Relaxed surfaces of SnCu5GeAu (Pmm2)

Miller indices refer to the conventional cell with roughly a = 5.5 Å, b = 4.2 Å, c = 4.8 Å. A slab's termination, or an adsorbate's site, needn't be the most stable one. Unless it was free, the lattice is the bulk crystal's, which may come from another functional.

A (100) slab (3 Au, 15 Cu, 3 Ge and 3 Sn atoms), relaxed in r2SCAN with the first 8 atoms held:
24
Lattice="4.1935 0 0 0 4.6428 0 0 0 30.0511" pbc="T T F"
Sn 0 1.395 12.947
Au 2.097 3.277 12.947
Cu 2.097 0.784 14.598
Cu 0 3.93 14.606
Cu 0 1.617 15.851
Ge 2.097 3.078 15.851
Cu 2.097 0.784 17.104
Cu 0 3.93 17.096
Sn 0 1.158 6.893
Au 2.097 2.978 7.355
Cu 2.097 0.669 8.763
Cu 0 3.895 8.768
Cu 0 1.568 9.959
Ge 2.097 2.998 10.075
Cu 2.097 0.748 11.291
Cu 0 3.902 11.269
Sn 0 1.392 18.742
Au 2.097 3.91 19.154
Cu 2.097 1.63 20.487
Cu 0 3.229 20.598
Cu 0 0.813 21.9
Cu 2.097 4.089 21.909
Ge 2.097 1.805 22.944
Cu 0 3.087 22.978

A (201) slab (5 Au, 25 Cu, 5 Ge and 5 Sn atoms), relaxed in r2SCAN with the first 14 atoms held:
40
Lattice="4.1935 0 0 0 10.952 0 0 0 25.2648" pbc="T T F"
Ge 2.097 8.942 10.556
Cu 2.097 0.647 10.739
Au 2.097 3.635 10.662
Sn 0 5.976 12.126
Cu 0 9.005 12.064
Cu 0 0.688 12.244
Cu 0 3.31 12.415
Cu 2.097 10.27 12.864
Ge 2.097 1.927 13.018
Au 2.097 7.572 13.124
Cu 2.097 4.583 13.201
Cu 0 1.99 14.525
Sn 0 9.913 14.588
Cu 0 4.625 14.705
Sn 0 9.006 6.991
Cu 0 0.951 7.444
Cu 0 3.647 7.608
Cu 0 6.346 7.669
Ge 2.097 4.974 7.922
Cu 2.097 2.311 7.964
Au 2.097 10.504 8.139
Cu 2.097 7.653 8.209
Cu 0 5.014 9.712
Sn 0 2.039 9.764
Cu 0 7.739 9.756
Cu 0 10.302 9.914
Cu 2.097 6.31 10.298
Cu 0 7.248 14.89
Cu 2.097 3.222 15.325
Ge 2.097 5.9 15.425
Au 2.097 0.506 15.513
Cu 2.097 8.589 15.615
Cu 0 6.02 17.046
Sn 0 2.913 17.242
Cu 0 8.634 17.165
Cu 0 0.2 17.491
Cu 2.097 7.265 17.672
Au 2.097 4.62 17.832
Cu 2.097 1.517 17.896
Ge 2.097 9.853 17.874

A (101) slab (3 Au, 15 Cu, 3 Ge and 3 Sn atoms), relaxed in r2SCAN with the first 8 atoms held:
24
Lattice="4.1935 0 0 0 7.435 0 0 0 24.6599" pbc="T T F"
Sn 0 3.77 10.766
Cu 2.097 2.1 11.32
Cu 0 6.649 11.71
Au 2.097 4.945 12.236
Cu 0 1.641 12.753
Cu 2.097 0.142 12.885
Cu 0 4.058 13.782
Ge 2.097 2.553 13.894
Sn 0 0.885 7.165
Cu 2.097 6.846 7.859
Cu 0 3.635 8.174
Au 2.097 2.12 8.54
Cu 0 6.117 9.041
Cu 2.097 4.697 9.101
Cu 0 1.139 10.136
Ge 2.097 7.101 10.27
Sn 0 6.877 14.499
Cu 2.097 5.262 14.791
Cu 0 2.169 15.459
Au 2.097 0.706 16.28
Cu 2.097 3.31 16.312
Cu 0 4.668 16.258
Cu 0 6.938 17.24
Ge 2.097 5.629 17.328
